Relaxed structures from a DFT study of gaseous Ru(allyl)(cod); name: (allyl)(1,5-cyclooctadiene)ruthenium

They can include metastable forms and fragments. An ion may have rearranged or come apart. Learned potentials proposed many of the starting structures.

The neutral form of Ru(allyl)(cod) (11 C, 17 H and 1 Ru atoms, doublet), relaxed in ωB97X-D3(BJ):
29
pbc="F F F"
Ru 0.335 0.876 -0.097
C -0.08 2.992 0.181
C 1.276 2.799 -0.197
C 1.651 2.068 -1.352
H -0.299 3.463 1.145
H -0.831 3.175 -0.601
H 2.041 2.936 0.58
H 2.708 1.847 -1.524
H 1.042 2.158 -2.263
C 1.152 -1.797 1.116
C -0.234 -1.559 1.747
C -0.755 -0.157 1.472
C -1.625 0.18 0.423
C -2.077 -0.796 -0.651
C -0.934 -1.672 -1.208
C 0.413 -0.956 -1.22
C 1.35 -1.028 -0.175
H 1.325 -2.878 0.958
H 1.931 -1.466 1.823
H -0.169 -1.712 2.836
H -0.959 -2.304 1.387
H -0.739 0.53 2.327
H -2.276 1.051 0.562
H -2.9 -1.432 -0.275
H -2.508 -0.203 -1.475
H -0.851 -2.609 -0.636
H -1.187 -1.976 -2.236
H 0.804 -0.7 -2.212
H 2.397 -0.829 -0.435

The cation of Ru(allyl)(cod) (11 C, 17 H and 1 Ru atoms, charge +1, singlet), relaxed in ωB97X-D3(BJ):
29
pbc="F F F"
Ru -0.159 1.08 0.286
C 0.887 2.924 0.823
C 1.609 2.258 -0.164
C 0.871 1.856 -1.33
H 1.304 3.064 1.825
H 0.083 3.623 0.541
H 2.589 1.827 0.064
H 1.354 1.229 -2.085
H 0.146 2.574 -1.748
C -0.641 -1.082 -1.853
C 0.546 -1.633 -1.046
C 1.11 -0.621 -0.054
C 0.773 -0.5 1.308
C -0.31 -1.283 2.017
C -1.548 -1.527 1.134
C -1.844 -0.311 0.276
C -1.48 -0.116 -1.051
H -1.278 -1.904 -2.223
H -0.277 -0.558 -2.749
H 1.351 -1.918 -1.738
H 0.274 -2.554 -0.514
H 2.106 -0.255 -0.319
H 1.538 -0.068 1.968
H 0.11 -2.235 2.388
H -0.602 -0.721 2.92
H -1.429 -2.421 0.509
H -2.418 -1.722 1.778
H -2.628 0.359 0.665
H -2.035 0.635 -1.627

The anion of Ru(allyl)(cod) (11 C, 17 H and 1 Ru atoms, charge -1, singlet), relaxed in ωB97X-D3(BJ):
29
pbc="F F F"
Ru 0.069 0.914 -0.495
C 0.036 2.908 0.318
C 1.381 2.437 0.165
C 1.776 2.059 -1.158
H -0.344 3.134 1.323
H -0.376 3.557 -0.475
H 2.023 2.241 1.034
H 2.773 1.632 -1.326
H 1.398 2.667 -2
C 1.218 -1.455 0.954
C -0.1 -1.193 1.705
C -0.747 0.112 1.236
C -1.753 0.131 0.202
C -2.199 -1.124 -0.539
C -1.007 -1.903 -1.144
C 0.198 -0.995 -1.405
C 1.23 -0.798 -0.419
H 1.427 -2.545 0.89
H 2.052 -1.016 1.532
H 0.091 -1.149 2.792
H -0.8 -2.035 1.562
H -0.853 0.865 2.032
H -2.548 0.888 0.311
H -2.818 -1.795 0.097
H -2.861 -0.801 -1.364
H -0.723 -2.74 -0.479
H -1.325 -2.382 -2.088
H 0.529 -0.968 -2.456
H 2.251 -0.646 -0.804
